Relaxed structures from a DFT study of H2O adsorbed on bare In0.5Ga0.5As(110)

They can include metastable forms and reference structures, such as a clean host or a free molecule. Learned potentials proposed many of the starting structures, and made any amorphous part.

A slab (As30Ga15H2In15O), relaxed in r2SCAN+rVV10 with the first 24 atoms held:
63
Lattice="10.1604 0 0 -0.0606 14.3474 0 0 0 26" pbc="T T F"
As 9.29 2.441 5
As 2.495 7.223 5.001
As 5.863 12.005 5.002
As 2.868 0.101 5.187
As 6.235 4.884 5.186
As 9.6 9.665 5.185
In 0.324 0.246 5.726
In 3.692 5.027 5.726
In 7.057 9.808 5.729
Ga 7.025 2.679 5.833
Ga 0.23 7.46 5.834
Ga 3.598 12.243 5.835
As 5.894 1.146 7.337
In 0.028 3.471 7.277
As 9.26 5.927 7.338
In 3.393 8.253 7.279
As 2.467 10.711 7.339
In 6.761 13.036 7.279
Ga 3.418 1.101 7.382
Ga 6.785 5.884 7.382
Ga -0.008 10.668 7.379
As 2.648 3.445 7.492
As 6.013 8.226 7.495
As 9.381 13.01 7.493
As 5.93 4.753 9.429
As 9.295 9.558 9.438
As 2.498 14.33 9.439
In 6.846 2.292 9.494
As 9.472 2.269 9.537
Ga 3.444 4.691 9.48
In 0.047 7.099 9.484
As 2.671 7.05 9.527
Ga 6.813 9.491 9.472
In 3.416 11.87 9.492
As 6.041 11.851 9.542
Ga 0.011 14.246 9.496
As 5.919 8.33 11.44
As 2.535 3.51 11.466
As 9.259 13.076 11.491
Ga 0.069 3.463 11.588
As 9.45 5.814 11.642
Ga 3.462 8.252 11.552
As 2.627 10.581 11.636
Ga 6.794 12.997 11.63
As 6.079 1.019 11.657
In 3.45 1.055 11.697
In 6.817 5.877 11.651
In -0.008 10.611 11.72
Ga 7.145 2.617 13.146
Ga 3.7 12.154 13.147
In 0.301 0.255 13.244
In 3.668 5.031 13.214
Ga 0.318 7.41 13.163
In 6.93 9.696 13.41
As 2.691 7.378 13.745
As 9.485 2.611 13.789
As 6.033 12.127 13.808
As 6.14 4.689 13.941
As 9.479 9.435 13.995
As 2.71 14.214 13.969
H 4.902 8.225 14.837
H 6.194 7.392 14.955
O 5.863 8.306 14.995
